Relaxed structures: C2/m Ni3Sn4(20-1) on R-3m CuInO2(01-12)

3 cells of Ni3Sn4(20-1) on 4 of CuInO2(01-12), with [1-32] along [4-1-3-1]; the film is strained by +0.5% and −4.1% in the plane and +1.3% along its normal. The learned potential PET-MAD placed the film on the substrate, for up to three pairs of terminations. DFT then relaxed up to 6 Å on each side of the interface, with the rest of the substrate held and the rest of the film rigid, and the same atoms of each slab alone.

The interface (36 Cu, 36 In, 27 Ni, 72 O and 36 Sn atoms), relaxed in r2SCAN+rVV10:
207
Lattice="6.5986 6.0915 0 -6.5986 6.0915 0 0 0 50.4" pbc="T T F"
O 0 0.641 7.022
O -3.299 6.732 7.022
O 0 6.732 7.022
O 3.299 6.732 7.022
In -1.65 1.771 7.622
In 1.65 1.771 7.622
Cu -3.299 5.005 7.618
Cu 0 5.005 7.618
Cu 3.3 5.005 7.618
In -1.65 7.862 7.622
In 1.65 7.862 7.622
Cu 0 11.096 7.618
O -3.299 3.211 8.045
O 0.001 3.211 8.045
O 3.3 3.211 8.045
O 0.001 9.302 8.045
O -1.65 1.597 9.77
O 1.649 1.597 9.77
O -1.65 7.688 9.77
O 1.65 7.688 9.77
In 0 2.924 10.233
In -3.3 9.015 10.233
In 0 9.015 10.233
In 3.299 9.015 10.233
Cu -4.947 5.954 10.333
Cu -1.647 5.954 10.333
Cu 1.652 5.954 10.333
Cu 4.951 5.954 10.333
O -1.65 4.205 10.828
O 1.649 4.205 10.828
O -1.65 10.296 10.828
O 1.649 10.296 10.828
O 0 2.47 12.38
O -3.299 8.562 12.38
O 0 8.562 12.38
O 3.299 8.562 12.38
Cu 0 0.731 12.953
In -1.65 3.776 12.953
In 1.65 3.776 12.953
Cu -3.299 6.822 12.953
Cu 0 6.822 12.953
Cu 3.299 6.822 12.953
In -1.65 9.868 12.953
In 1.65 9.868 12.953
O -3.299 5.083 13.526
O 0 5.083 13.526
O 3.299 5.083 13.526
O 0 11.174 13.526
O -1.65 3.364 15.094
O 1.65 3.364 15.094
O -1.65 9.455 15.094
O 1.65 9.455 15.094
Cu -1.65 1.624 15.667
Cu 1.65 1.624 15.667
In -3.299 4.67 15.667
In 0 4.67 15.667
In 3.299 4.67 15.667
Cu -1.65 7.715 15.667
Cu 1.65 7.715 15.667
In 0 10.761 15.667
O -4.949 5.976 16.24
O -1.65 5.976 16.24
O 1.65 5.976 16.24
O 4.949 5.976 16.24
O -3.299 4.257 17.808
O 0 4.257 17.808
O 3.299 4.257 17.808
O 0 10.348 17.808
Cu 0 2.518 18.381
In -4.949 5.563 18.381
In -1.65 5.563 18.381
In 1.65 5.563 18.381
In 4.949 5.563 18.381
Cu -3.299 8.609 18.381
Cu 0 8.609 18.381
Cu 3.299 8.609 18.381
O 0 0.778 18.954
O -3.299 6.87 18.954
O 0 6.87 18.954
O 3.299 6.87 18.954
O -4.949 5.151 20.522
O -1.65 5.151 20.522
O 1.65 5.151 20.522
O 4.949 5.151 20.522
In 0 0.365 21.095
Cu -1.65 3.411 21.095
Cu 1.65 3.411 21.095
In -3.299 6.457 21.095
In 0 6.457 21.095
In 3.299 6.457 21.095
Cu -1.65 9.502 21.095
Cu 1.65 9.502 21.095
O -1.65 1.672 21.668
O 1.65 1.672 21.668
O -1.65 7.763 21.668
O 1.65 7.763 21.668
O -3.299 6.044 23.236
O 0 6.044 23.236
O 3.299 6.044 23.236
O 0 12.135 23.236
Cu -3.299 4.304 23.809
Cu 0 4.304 23.809
Cu 3.299 4.304 23.809
In -4.949 7.35 23.809
In -1.65 7.35 23.809
In 1.65 7.35 23.809
In 4.949 7.35 23.809
Cu 0 10.396 23.809
O 0 2.565 24.382
O -3.299 8.656 24.382
O 0 8.656 24.382
O 3.299 8.656 24.382
O -1.659 6.935 25.941
O 1.638 6.941 25.944
O -4.967 6.954 25.945
O 4.967 6.913 25.955
In -0.012 2.192 26.54
Cu -4.942 5.216 26.496
In 3.324 8.228 26.501
In -3.312 8.265 26.515
In -0.04 8.324 26.477
Cu -1.637 5.202 26.552
Cu 1.632 5.211 26.559
Cu 4.922 5.197 26.633
O 1.675 9.557 27.007
O -1.673 3.465 27.148
O 1.649 3.462 27.127
O -1.704 9.539 27.191
O 0.022 7.793 28.534
O -3.362 7.734 28.607
O 3.324 7.759 28.619
O -0.036 1.68 28.657
Cu 0.075 5.99 28.651
Cu -0.083 12.066 29.049
Cu 3.337 5.996 29.13
In 1.666 9.051 29.098
In 1.68 2.99 29.308
Cu -3.487 6.043 29.288
In -1.684 3.048 29.365
In -1.722 8.889 29.412
O 0.043 4.37 29.454
O -0.043 10.305 29.582
O -3.425 4.282 29.756
O 3.279 4.323 29.845
Sn 0.268 5.426 31.364
Sn 0.303 1.268 31.49
Ni 2.803 5.277 31.608
Ni -3.788 7.507 31.643
Ni 2.775 9.613 31.686
Sn 0.254 9.673 31.658
Ni -1.169 7.572 31.92
Ni -1.179 3.335 32.088
Sn 3.878 7.45 32.148
Ni 5.391 5.496 32.323
Sn -2.553 5.507 32.52
Ni 1.353 7.483 32.54
Ni 1.341 3.392 32.588
Sn -2.624 9.475 32.737
Ni -5.157 5.486 32.777
Sn 2.01 5.491 34.165
Sn -4.623 7.514 34.242
Sn 2.089 9.449 34.206
Sn -0.339 7.476 34.436
Sn -0.348 3.418 34.482
Sn -0.27 11.553 34.606
Sn 4.228 7.477 35.726
Sn -2.372 5.469 35.751
Sn -2.37 9.502 35.79
Ni 0.233 5.447 36.133
Ni 0.226 1.415 36.212
Ni 0.235 9.493 36.152
Ni 2.837 5.456 36.577
Ni -3.762 7.486 36.577
Ni 2.837 9.517 36.577
Ni -1.156 3.414 37.017
Ni 5.442 5.444 37.017
Ni -1.156 7.475 37.017
Sn 1.449 3.43 37.347
Sn -5.15 5.46 37.347
Sn 1.449 7.491 37.347
Sn -0.637 1.389 38.644
Sn -0.637 5.45 38.644
Sn -0.637 9.511 38.644
Sn -2.914 3.425 38.947
Sn 3.685 5.456 38.947
Sn -2.914 7.486 38.947
Sn 1.598 3.423 40.382
Sn -5.001 5.454 40.382
Sn 1.598 7.484 40.382
Ni -2.387 5.457 40.542
Ni 4.212 7.487 40.542
Ni -2.387 9.518 40.542
Ni 0.169 1.395 41.019
Ni 0.169 5.456 41.019
Ni 0.169 9.517 41.019
Ni 2.796 5.456 41.438
Ni -3.802 7.486 41.438
Ni 2.796 9.517 41.438
Sn -1.216 3.426 41.858
Sn 5.383 5.457 41.858
Sn -1.216 7.487 41.858
Sn 3.338 3.427 43.175
Sn -3.261 5.458 43.175
Sn 3.338 7.488 43.175
Sn 0.971 1.393 43.43
Sn 0.971 5.454 43.43
Sn 0.971 9.515 43.43

The strained slab of C2/m Ni3Sn4(20-1) alone (27 Ni and 36 Sn atoms), relaxed in r2SCAN+rVV10:
63
Lattice="6.5986 6.0915 0 -6.5986 6.0915 0 0 0 25.6" pbc="T T F"
Sn 0.415 1.392 6.708
Sn 0.413 5.453 6.708
Sn 0.413 9.515 6.708
Sn -2.537 5.454 7.336
Ni 2.812 5.453 7.325
Ni -3.785 7.484 7.326
Sn 4.059 7.484 7.323
Sn -2.537 9.514 7.337
Ni 2.812 9.515 7.325
Ni -1.074 3.422 7.438
Ni 5.524 5.455 7.438
Ni -1.072 7.484 7.438
Ni 1.415 3.422 8.009
Ni -5.183 5.454 8.009
Ni 1.417 7.484 8.009
Sn 2.001 5.452 9.639
Sn -4.597 7.484 9.641
Sn 2.001 9.516 9.64
Sn -0.389 3.423 9.833
Sn -0.388 7.484 9.833
Sn -0.389 11.545 9.833
Sn -2.397 5.451 11.161
Sn 4.203 7.482 11.162
Sn -2.397 9.513 11.161
Ni 0.203 1.392 11.541
Ni 0.202 5.453 11.54
Ni 0.202 9.514 11.54
Ni 2.806 5.456 11.979
Ni -3.792 7.486 11.979
Ni 2.806 9.517 11.979
Ni -1.187 3.414 12.419
Ni 5.412 5.444 12.419
Ni -1.187 7.474 12.419
Sn 1.418 3.43 12.749
Sn -5.181 5.46 12.749
Sn 1.418 7.491 12.749
Sn -0.667 1.389 14.045
Sn -0.667 5.45 14.045
Sn -0.667 9.511 14.045
Sn -2.945 3.425 14.348
Sn 3.654 5.456 14.348
Sn -2.944 7.486 14.348
Sn 1.567 3.423 15.783
Sn -5.031 5.454 15.783
Sn 1.567 7.484 15.783
Ni -2.418 5.457 15.944
Ni 4.181 7.487 15.944
Ni -2.418 9.518 15.944
Ni 0.138 1.395 16.42
Ni 0.138 5.456 16.42
Ni 0.138 9.517 16.42
Ni 2.765 5.456 16.84
Ni -3.833 7.486 16.84
Ni 2.765 9.517 16.84
Sn -1.246 3.426 17.26
Sn 5.352 5.457 17.26
Sn -1.247 7.487 17.26
Sn 3.307 3.427 18.577
Sn -3.291 5.458 18.577
Sn 3.307 7.488 18.577
Sn 0.94 1.393 18.831
Sn 0.94 5.454 18.831
Sn 0.94 9.515 18.831

The interface (36 Cu, 36 In, 27 Ni, 72 O and 36 Sn atoms), relaxed in r2SCAN+rVV10:
207
Lattice="6.5986 6.0915 0 -6.5986 6.0915 0 0 0 50.4" pbc="T T F"
O 0 0.641 6.818
O -3.299 6.732 6.818
O 0 6.732 6.818
O 3.299 6.732 6.818
In -1.65 1.771 7.419
In 1.65 1.771 7.419
Cu -3.299 5.005 7.414
Cu 0 5.005 7.414
Cu 3.3 5.005 7.414
In -1.65 7.862 7.419
In 1.65 7.862 7.419
Cu 0 11.096 7.414
O -3.299 3.211 7.841
O 0.001 3.211 7.841
O 3.3 3.211 7.841
O 0.001 9.302 7.841
O -1.65 1.597 9.566
O 1.649 1.597 9.566
O -1.65 7.688 9.566
O 1.65 7.688 9.566
In 0 2.924 10.029
In -3.3 9.015 10.029
In 0 9.015 10.029
In 3.299 9.015 10.029
Cu -4.947 5.954 10.129
Cu -1.647 5.954 10.129
Cu 1.652 5.954 10.129
Cu 4.951 5.954 10.129
O -1.65 4.205 10.624
O 1.649 4.205 10.624
O -1.65 10.296 10.624
O 1.649 10.296 10.624
O 0 2.47 12.177
O -3.299 8.562 12.177
O 0 8.562 12.177
O 3.299 8.562 12.177
Cu 0 0.731 12.749
In -1.65 3.776 12.749
In 1.65 3.776 12.749
Cu -3.299 6.822 12.749
Cu 0 6.822 12.749
Cu 3.299 6.822 12.749
In -1.65 9.868 12.749
In 1.65 9.868 12.749
O -3.299 5.083 13.322
O 0 5.083 13.322
O 3.299 5.083 13.322
O 0 11.174 13.322
O -1.65 3.364 14.891
O 1.65 3.364 14.891
O -1.65 9.455 14.891
O 1.65 9.455 14.891
Cu -1.65 1.624 15.463
Cu 1.65 1.624 15.463
In -3.299 4.67 15.463
In 0 4.67 15.463
In 3.299 4.67 15.463
Cu -1.65 7.715 15.463
Cu 1.65 7.715 15.463
In 0 10.761 15.463
O -4.949 5.976 16.036
O -1.65 5.976 16.036
O 1.65 5.976 16.036
O 4.949 5.976 16.036
O -3.299 4.257 17.605
O 0 4.257 17.605
O 3.299 4.257 17.605
O 0 10.348 17.605
Cu 0 2.518 18.177
In -4.949 5.563 18.177
In -1.65 5.563 18.177
In 1.65 5.563 18.177
In 4.949 5.563 18.177
Cu -3.299 8.609 18.177
Cu 0 8.609 18.177
Cu 3.299 8.609 18.177
O 0 0.778 18.75
O -3.299 6.87 18.75
O 0 6.87 18.75
O 3.299 6.87 18.75
O -4.949 5.151 20.319
O -1.65 5.151 20.319
O 1.65 5.151 20.319
O 4.949 5.151 20.319
In 0 0.365 20.891
Cu -1.65 3.411 20.891
Cu 1.65 3.411 20.891
In -3.299 6.457 20.891
In 0 6.457 20.891
In 3.299 6.457 20.891
Cu -1.65 9.502 20.891
Cu 1.65 9.502 20.891
O -1.65 1.672 21.464
O 1.65 1.672 21.464
O -1.65 7.763 21.464
O 1.65 7.763 21.464
O -3.299 6.044 23.033
O 0 6.044 23.033
O 3.299 6.044 23.033
O 0 12.135 23.033
Cu -3.299 4.304 23.605
Cu 0 4.304 23.605
Cu 3.299 4.304 23.605
In -4.949 7.35 23.605
In -1.65 7.35 23.605
In 1.65 7.35 23.605
In 4.949 7.35 23.605
Cu 0 10.396 23.605
O 0 2.565 24.178
O -3.299 8.656 24.178
O 0 8.656 24.178
O 3.299 8.656 24.178
O -1.667 6.937 25.745
O 1.65 6.923 25.733
O 4.956 6.93 25.74
O -4.94 6.962 25.74
In 0.004 2.153 26.339
Cu -4.948 5.217 26.264
Cu -1.659 5.2 26.325
Cu 4.957 5.203 26.345
In -0.005 8.226 26.29
In 3.308 8.248 26.295
In -3.302 8.288 26.31
Cu 1.652 5.206 26.362
O 1.632 9.563 26.788
O -1.647 3.456 26.882
O 1.654 3.468 26.931
O -1.629 9.549 26.897
O 0.044 7.807 28.426
O 3.238 7.824 28.397
O -3.295 7.858 28.434
O -0.001 1.665 28.457
Cu 3.327 6.043 28.828
Cu 0.066 6.039 28.936
Cu -3.324 6.08 28.876
In 1.635 9.214 28.907
In -1.638 3.095 29.043
In -1.597 9.081 29.031
Cu -0.022 12.084 28.978
In 1.631 3.052 29.091
O -3.356 4.365 29.444
O 0.018 4.329 29.494
O 3.451 4.367 29.611
O 0.001 10.365 29.628
Sn -2.035 6.83 31.484
Sn 4.213 5.098 31.566
Sn -2.221 2.137 31.651
Sn 1.65 6.708 31.687
Sn -4.419 4.622 31.847
Sn 1.992 2.542 31.921
Sn -0.162 4.601 33.139
Sn -0.059 0.537 33.228
Sn -0.117 8.674 33.181
Ni 2.436 4.626 33.446
Ni -4.046 6.628 33.459
Ni 2.508 8.667 33.476
Ni -1.5 10.688 33.94
Ni -1.493 2.554 34.012
Ni -1.511 6.615 34.016
Ni 1.091 2.58 34.45
Ni 1.062 6.634 34.434
Ni 1.052 10.694 34.452
Sn -2.907 8.683 34.645
Sn -2.92 4.586 34.698
Sn 3.66 6.612 34.683
Sn 1.586 4.605 36.049
Sn 1.585 8.658 36.043
Sn -4.988 6.63 36.055
Sn -0.645 2.567 36.38
Sn -0.651 6.635 36.376
Sn -0.674 10.703 36.368
Sn -2.774 4.59 37.669
Sn 3.824 6.62 37.669
Sn -2.775 8.651 37.669
Ni -0.167 0.546 37.995
Ni -0.167 4.607 37.995
Ni -0.167 8.668 37.995
Ni 2.437 4.588 38.437
Ni -4.162 6.619 38.437
Ni 2.437 8.649 38.437
Ni -1.557 2.546 38.877
Ni -1.556 6.607 38.877
Ni -1.556 10.668 38.877
Sn 1.047 2.564 39.278
Sn 1.047 6.625 39.278
Sn 1.047 10.686 39.278
Sn -1.013 4.584 40.538
Sn 5.585 6.614 40.538
Sn -1.013 8.645 40.538
Sn 3.28 4.591 40.758
Sn -3.318 6.622 40.758
Sn 3.28 8.652 40.758
Ni -2.789 4.592 42.4
Ni 3.81 6.623 42.4
Ni -2.789 8.653 42.4
Sn 1.147 2.561 42.465
Sn 1.147 6.622 42.465
Sn 1.147 10.682 42.465
Ni -0.287 0.53 42.942
Ni -0.287 4.591 42.942
Ni -0.287 8.652 42.942
Ni 2.389 4.589 43.058
Ni -4.209 6.62 43.058
Ni 2.389 8.65 43.058
Sn -1.747 2.562 43.648
Sn 4.852 4.593 43.648
Sn -1.747 6.623 43.648

The strained slab of C2/m Ni3Sn4(20-1) alone (27 Ni and 36 Sn atoms), relaxed in r2SCAN+rVV10:
63
Lattice="6.5986 6.0915 0 -6.5986 6.0915 0 0 0 25.6" pbc="T T F"
Sn -2.162 2.575 6.723
Sn 4.436 4.606 6.723
Sn -2.162 6.637 6.723
Sn 1.979 2.575 6.93
Sn -4.62 4.606 6.93
Sn 1.979 6.636 6.93
Sn -0.096 0.545 8.283
Sn -0.096 4.606 8.283
Sn -0.096 8.667 8.283
Ni 2.499 4.606 8.664
Ni -4.1 6.637 8.664
Ni 2.499 8.667 8.664
Ni -1.465 2.575 9.186
Ni -1.465 6.636 9.186
Ni -1.465 10.697 9.186
Ni 1.089 2.575 9.618
Ni 1.089 6.636 9.618
Ni 1.089 10.697 9.618
Sn -2.899 4.606 9.745
Sn 3.699 6.637 9.745
Sn -2.899 8.667 9.745
Sn 1.617 4.606 11.224
Sn -4.981 6.636 11.224
Sn 1.617 8.667 11.224
Sn -0.648 2.579 11.554
Sn -0.648 6.64 11.554
Sn -0.648 10.701 11.554
Sn -2.76 4.599 12.85
Sn 3.838 6.629 12.85
Sn -2.76 8.66 12.85
Ni -0.153 0.554 13.175
Ni -0.153 4.615 13.175
Ni -0.153 8.676 13.175
Ni 2.451 4.597 13.618
Ni -4.148 6.628 13.618
Ni 2.451 8.658 13.618
Ni -1.542 2.555 14.057
Ni -1.542 6.616 14.057
Ni -1.542 10.677 14.057
Sn 1.061 2.573 14.458
Sn 1.061 6.633 14.458
Sn 1.061 10.694 14.458
Sn -0.999 4.593 15.718
Sn 5.599 6.623 15.718
Sn -0.999 8.654 15.718
Sn 3.294 4.6 15.938
Sn -3.304 6.63 15.938
Sn 3.294 8.661 15.938
Sn 1.161 2.569 17.645
Ni -2.775 4.601 17.58
Sn 1.161 6.63 17.645
Ni 3.824 6.631 17.58
Ni -2.775 8.662 17.58
Sn 1.161 10.691 17.645
Ni -0.273 0.539 18.122
Ni -0.273 4.6 18.122
Ni -0.273 8.661 18.122
Ni 2.403 4.598 18.238
Ni -4.195 6.628 18.238
Ni 2.403 8.659 18.238
Sn -1.733 2.571 18.828
Sn 4.866 4.602 18.828
Sn -1.733 6.632 18.828

The interface (36 Cu, 36 In, 27 Ni, 72 O and 36 Sn atoms), relaxed in r2SCAN+rVV10:
207
Lattice="6.5986 6.0915 0 -6.5986 6.0915 0 0 0 50.4" pbc="T T F"
O 0 0.641 6.539
O -3.299 6.732 6.539
O 0 6.732 6.539
O 3.299 6.732 6.539
In -1.65 1.771 7.14
In 1.65 1.771 7.14
Cu -3.299 5.005 7.136
Cu 0 5.005 7.136
Cu 3.3 5.005 7.136
In -1.65 7.862 7.14
In 1.65 7.862 7.14
Cu 0 11.096 7.136
O -3.299 3.211 7.563
O 0.001 3.211 7.563
O 3.3 3.211 7.563
O 0.001 9.302 7.563
O -1.65 1.597 9.288
O 1.649 1.597 9.288
O -1.65 7.688 9.288
O 1.65 7.688 9.288
In 0 2.924 9.751
In -3.3 9.015 9.751
In 0 9.015 9.751
In 3.299 9.015 9.751
Cu -4.947 5.954 9.851
Cu -1.647 5.954 9.851
Cu 1.652 5.954 9.851
Cu 4.951 5.954 9.851
O -1.65 4.205 10.345
O 1.649 4.205 10.345
O -1.65 10.296 10.345
O 1.649 10.296 10.345
O 0 2.47 11.898
O -3.299 8.562 11.898
O 0 8.562 11.898
O 3.299 8.562 11.898
Cu 0 0.731 12.471
In -1.65 3.776 12.471
In 1.65 3.776 12.471
Cu -3.299 6.822 12.471
Cu 0 6.822 12.471
Cu 3.299 6.822 12.471
In -1.65 9.868 12.471
In 1.65 9.868 12.471
O -3.299 5.083 13.044
O 0 5.083 13.044
O 3.299 5.083 13.044
O 0 11.174 13.044
O -1.65 3.364 14.612
O 1.65 3.364 14.612
O -1.65 9.455 14.612
O 1.65 9.455 14.612
Cu -1.65 1.624 15.185
Cu 1.65 1.624 15.185
In -3.299 4.67 15.185
In 0 4.67 15.185
In 3.299 4.67 15.185
Cu -1.65 7.715 15.185
Cu 1.65 7.715 15.185
In 0 10.761 15.185
O -4.949 5.976 15.758
O -1.65 5.976 15.758
O 1.65 5.976 15.758
O 4.949 5.976 15.758
O -3.299 4.257 17.326
O 0 4.257 17.326
O 3.299 4.257 17.326
O 0 10.348 17.326
Cu 0 2.518 17.899
In -4.949 5.563 17.899
In -1.65 5.563 17.899
In 1.65 5.563 17.899
In 4.949 5.563 17.899
Cu -3.299 8.609 17.899
Cu 0 8.609 17.899
Cu 3.299 8.609 17.899
O 0 0.778 18.471
O -3.299 6.87 18.471
O 0 6.87 18.471
O 3.299 6.87 18.471
O -4.949 5.151 20.04
O -1.65 5.151 20.04
O 1.65 5.151 20.04
O 4.949 5.151 20.04
In 0 0.365 20.613
Cu -1.65 3.411 20.613
Cu 1.65 3.411 20.613
In -3.299 6.457 20.613
In 0 6.457 20.613
In 3.299 6.457 20.613
Cu -1.65 9.502 20.613
Cu 1.65 9.502 20.613
O -1.65 1.672 21.185
O 1.65 1.672 21.185
O -1.65 7.763 21.185
O 1.65 7.763 21.185
O -3.299 6.044 22.754
O 0 6.044 22.754
O 3.299 6.044 22.754
O 0 12.135 22.754
Cu -3.299 4.304 23.327
Cu 0 4.304 23.327
Cu 3.299 4.304 23.327
In -4.949 7.35 23.327
In -1.65 7.35 23.327
In 1.65 7.35 23.327
In 4.949 7.35 23.327
Cu 0 10.396 23.327
O 0 2.565 23.899
O -3.299 8.656 23.899
O 0 8.656 23.899
O 3.299 8.656 23.899
O -4.945 6.947 25.47
O -1.659 6.941 25.453
O 4.941 6.906 25.465
O 1.636 6.951 25.467
In -0.019 2.134 26.036
Cu -4.936 5.208 26.036
Cu -1.677 5.207 26.019
Cu 1.623 5.207 25.987
In 3.31 8.236 26.001
In -0.041 8.267 26.024
Cu 4.955 5.184 26.122
In -3.282 8.27 26.068
O -1.679 3.478 26.593
O 1.611 3.472 26.55
O 1.655 9.538 26.552
O -1.626 9.543 26.712
O -0.081 1.768 28.168
O -3.326 7.772 28.16
O -0.02 7.777 28.152
O 3.353 7.84 28.162
Cu 3.403 6.064 28.637
In 1.629 9.013 28.618
In -1.714 3.134 28.744
In 1.633 3.182 28.666
Cu -3.431 6.015 28.65
Cu -6.551 6.096 28.673
Cu -0.095 6.045 28.756
In -1.669 9.061 29
O 3.349 4.341 29.094
O -3.487 4.309 29.385
O -0.168 4.348 29.394
O 0.23 10.479 29.352
Sn -5.014 4.639 31.047
Sn 1.704 6.441 30.962
Sn 1.557 2.342 31.26
Sn -1.039 8.527 31.893
Sn -0.912 4.488 32.078
Sn 5.588 6.527 32.061
Ni 1.552 8.591 32.467
Ni 1.62 4.5 32.7
Ni -5.002 6.457 32.715
Ni -2.401 2.474 32.833
Ni 4.18 4.508 32.931
Ni -2.414 6.479 32.921
Ni 0.107 6.554 33.34
Ni 0.133 2.452 33.445
Ni 0.07 10.541 33.393
Sn 2.809 6.58 33.712
Sn -3.766 4.427 33.766
Sn -3.681 8.539 33.766
Sn 0.633 8.547 35.006
Sn 0.65 4.486 35.058
Sn -5.962 6.5 35.058
Sn -1.609 2.441 35.306
Sn -1.581 6.504 35.324
Sn -1.611 10.58 35.336
Sn -3.712 4.488 36.669
Sn 2.887 6.519 36.669
Sn -3.712 8.549 36.669
Ni -1.105 4.471 36.995
Ni 5.494 6.502 36.995
Ni -1.105 8.532 36.995
Ni 1.5 4.489 37.437
Ni -5.099 6.52 37.437
Ni 1.5 8.55 37.437
Ni -2.494 2.471 37.877
Ni 4.105 4.501 37.877
Ni -2.494 6.532 37.877
Sn 0.111 2.454 38.207
Sn 0.111 6.515 38.207
Sn 0.111 10.576 38.207
Sn -1.984 4.495 39.53
Sn 4.615 6.526 39.53
Sn -1.983 8.556 39.53
Sn 2.348 4.491 39.799
Sn -4.251 6.522 39.799
Sn 2.348 8.552 39.799
Sn 0.199 2.459 41.21
Sn 0.199 6.52 41.21
Sn 0.199 10.581 41.21
Ni -3.726 4.49 41.385
Ni 2.872 6.521 41.385
Ni -3.726 8.552 41.385
Ni -1.173 4.489 41.941
Ni 5.425 6.52 41.941
Ni -1.173 8.55 41.941
Ni 1.438 4.49 42.227
Ni -5.161 6.521 42.227
Ni 1.438 8.551 42.227
Sn -2.612 2.457 42.698
Sn 3.987 4.488 42.698
Sn -2.612 6.518 42.698
Sn 1.674 2.459 43.871
Sn 1.674 6.52 43.871
Sn 1.674 10.581 43.871

The strained slab of C2/m Ni3Sn4(20-1) alone (27 Ni and 36 Sn atoms), relaxed in r2SCAN+rVV10:
63
Lattice="6.5986 6.0915 0 -6.5986 6.0915 0 0 0 25.92" pbc="T T F"
Sn 1.574 2.44 6.496
Sn 1.594 6.501 6.497
Sn 1.585 10.562 6.496
Sn -0.994 4.47 7.677
Sn 5.604 6.501 7.676
Sn -0.993 8.532 7.679
Ni 1.542 4.471 8.143
Ni -5.056 6.5 8.144
Ni 1.543 8.531 8.143
Ni -2.448 2.44 8.423
Ni 4.151 4.472 8.423
Ni -2.448 6.501 8.424
Ni 0.094 2.44 8.949
Ni 0.094 6.501 8.947
Ni 0.094 10.563 8.948
Sn -3.829 4.471 9.222
Sn 2.77 6.501 9.224
Sn -3.829 8.531 9.218
Sn 0.626 4.47 10.585
Sn -5.973 6.501 10.585
Sn 0.626 8.532 10.585
Sn -1.636 2.436 10.841
Sn -1.636 6.497 10.842
Sn -1.636 10.558 10.842
Sn -3.731 4.476 12.192
Sn 2.867 6.506 12.192
Sn -3.731 8.537 12.192
Ni -1.124 4.459 12.518
Ni 5.474 6.489 12.518
Ni -1.124 8.52 12.518
Ni 1.48 4.477 12.96
Ni -5.119 6.508 12.96
Ni 1.48 8.538 12.96
Ni -2.513 2.458 13.399
Ni 4.085 4.489 13.399
Ni -2.513 6.519 13.399
Sn 0.091 2.442 13.73
Sn 0.091 6.503 13.73
Sn 0.091 10.564 13.73
Sn -2.003 4.483 15.052
Sn 4.595 6.514 15.052
Sn -2.003 8.544 15.052
Sn 2.328 4.479 15.321
Sn -4.271 6.509 15.321
Sn 2.328 8.54 15.321
Sn 0.179 2.447 16.732
Sn 0.179 6.508 16.732
Sn 0.179 10.569 16.732
Ni -3.746 4.478 16.908
Ni 2.853 6.509 16.908
Ni -3.746 8.539 16.908
Ni -1.193 4.477 17.464
Ni 5.405 6.508 17.464
Ni -1.193 8.538 17.464
Ni 1.418 4.478 17.75
Ni -5.18 6.508 17.75
Ni 1.418 8.539 17.75
Sn -2.632 2.445 18.221
Sn 3.967 4.476 18.221
Sn -2.632 6.506 18.221
Sn 1.654 2.446 19.393
Sn 1.654 6.507 19.393
Sn 1.654 10.568 19.393
